Relaxed structures from a DFT study of the reaction GeH3* + H* → GeH2* + H2(g) (elimination from an adsorbed fragment; the group's H leaves with the other site's H) at two bonded surface atoms (Si-GeH3 and Si-H) on otherwise H-covered Si(110)

They can include metastable forms and reference structures, such as a clean host or a free molecule. Learned potentials proposed many of the starting structures, and made any amorphous part.

A slab (GeH24Si60), relaxed in r2SCAN+rVV10 with the first 24 atoms held:
85
Lattice="11.5311 0 0 0 10.8716 0 0 0 25" pbc="T T F"
H 0 0.499 6
H 3.844 0.499 6
H 7.687 0.499 6
H 1.922 3.578 6
H 5.766 3.578 6
H 9.609 3.578 6
H 0 5.934 6
H 3.844 5.934 6
H 7.687 5.934 6
H 1.922 9.014 6
H 5.766 9.014 6
H 9.609 9.014 6
Si 0 1.359 7.217
Si 3.844 1.359 7.217
Si 7.687 1.359 7.217
Si 1.922 2.718 7.217
Si 5.766 2.718 7.217
Si 9.609 2.718 7.217
Si 0 6.795 7.217
Si 3.844 6.795 7.217
Si 7.687 6.795 7.217
Si 1.922 8.154 7.217
Si 5.766 8.154 7.217
Si 9.609 8.154 7.217
Si 3.841 0.006 9.138
Si 1.919 4.067 9.138
Si 5.762 4.076 9.127
Si 9.614 4.081 9.129
Si 0.008 5.442 9.136
Si 3.839 5.433 9.129
Si 7.685 5.43 9.118
Si 1.926 9.515 9.129
Si 5.759 9.519 9.127
Si 9.613 9.518 9.13
Si 0.004 10.87 9.129
Si 7.687 10.868 9.129
Si 5.751 2.695 11.03
Si 9.611 2.704 11.034
Si 3.84 6.803 11.04
Si 7.683 6.828 11.006
Si 3.838 1.334 11.08
Si 7.686 1.348 11.052
Si 11.525 1.34 11.058
Si 1.922 2.704 11.059
Si 0.021 6.811 11.055
Si 1.939 8.189 11.069
Si 5.751 8.175 11.057
Si 9.621 8.155 11.051
Si 5.751 4.071 12.927
Si 9.631 4.072 12.94
Si 3.826 5.429 12.943
Si 7.683 5.391 12.858
Si 1.926 4.042 12.99
Si 0.019 5.426 12.953
Si 9.594 9.478 12.996
Si 1.961 9.574 12.988
Si 5.728 9.553 12.974
Si 7.688 10.856 12.978
Si 11.527 10.859 12.995
Si 3.861 0.132 13.114
Si 7.6 6.796 14.699
Si 5.752 2.7 14.837
Si 9.654 2.709 14.848
Si 3.778 6.805 14.847
Si 0.06 1.386 14.88
Si 7.71 1.394 14.854
Si 2.039 2.668 14.899
Si 0.006 6.769 14.878
Si 5.7 8.145 14.87
Si 9.58 8.057 14.921
Si 1.884 8.178 14.87
Si 3.888 1.235 15.249
H 7.324 5.573 15.849
H 9.644 3.608 16.046
H 7.685 0.55 16.089
H 11.524 0.51 16.092
H 1.893 3.599 16.065
H 0.05 5.904 16.095
H 3.748 5.942 16.063
H 5.813 8.945 16.124
H 9.498 8.906 16.146
H 1.895 8.998 16.118
Ge 6.415 4.251 16.551
H 5.446 5.117 17.356
H 7.546 3.816 17.49

A slab (GeH24Si60), relaxed in r2SCAN+rVV10 with the first 24 atoms held:
85
Lattice="11.5311 0 0 0 10.8716 0 0 0 25" pbc="T T F"
H 0 0.499 6
H 3.844 0.499 6
H 7.687 0.499 6
H 1.922 3.578 6
H 5.766 3.578 6
H 9.609 3.578 6
H 0 5.934 6
H 3.844 5.934 6
H 7.687 5.934 6
H 1.922 9.014 6
H 5.766 9.014 6
H 9.609 9.014 6
Si 0 1.359 7.217
Si 3.844 1.359 7.217
Si 7.687 1.359 7.217
Si 1.922 2.718 7.217
Si 5.766 2.718 7.217
Si 9.609 2.718 7.217
Si 0 6.795 7.217
Si 3.844 6.795 7.217
Si 7.687 6.795 7.217
Si 1.922 8.154 7.217
Si 5.766 8.154 7.217
Si 9.609 8.154 7.217
Si 0.001 0.004 9.127
Si 3.846 0.011 9.148
Si 7.682 0.006 9.127
Si 1.927 4.071 9.127
Si 5.763 4.066 9.147
Si 9.607 4.073 9.127
Si 0 5.422 9.121
Si 3.846 5.43 9.127
Si 7.685 5.429 9.128
Si 1.924 9.52 9.128
Si 5.763 9.519 9.127
Si 9.609 9.526 9.121
Si 0 1.359 11.048
Si 7.683 1.364 11.046
Si 1.925 2.713 11.046
Si 9.608 2.717 11.048
Si 3.841 6.8 11.035
Si 7.698 6.809 11.029
Si 11.521 6.789 11.026
Si 1.91 8.14 11.029
Si 5.766 8.149 11.036
Si 9.617 8.16 11.026
Si 3.845 1.347 11.101
Si 5.762 2.73 11.101
Si 1.907 4.103 12.936
Si 7.7 10.845 12.936
Si 9.605 4.081 12.964
Si 5.781 4.17 12.99
Si 11.518 5.45 12.954
Si 3.826 5.466 12.966
Si 7.714 5.483 12.961
Si 1.894 9.466 12.961
Si 5.781 9.482 12.966
Si 9.62 9.498 12.954
Si 3.827 10.779 12.992
Si 0.002 10.867 12.964
Si 7.675 1.344 14.821
Si 3.841 1.382 14.796
Si 1.93 2.733 14.821
Si 5.764 2.695 14.792
Si 0.01 1.379 14.864
Si 9.595 2.698 14.864
Si 3.837 6.81 14.891
Si 7.701 6.814 14.893
Si 11.52 6.79 14.884
Si 1.905 8.134 14.893
Si 5.77 8.138 14.891
Si 9.618 8.158 14.884
H 7.653 0.478 16.039
H 1.95 3.599 16.039
H 0.03 0.518 16.086
H 9.574 3.558 16.087
H 3.844 5.91 16.086
H 7.71 5.909 16.084
H 11.503 5.897 16.083
H 1.897 9.039 16.084
H 5.763 9.037 16.087
H 9.635 9.051 16.083
Ge 4.804 2.045 16.88
H 5.745 1.199 17.732
H 3.859 2.895 17.723
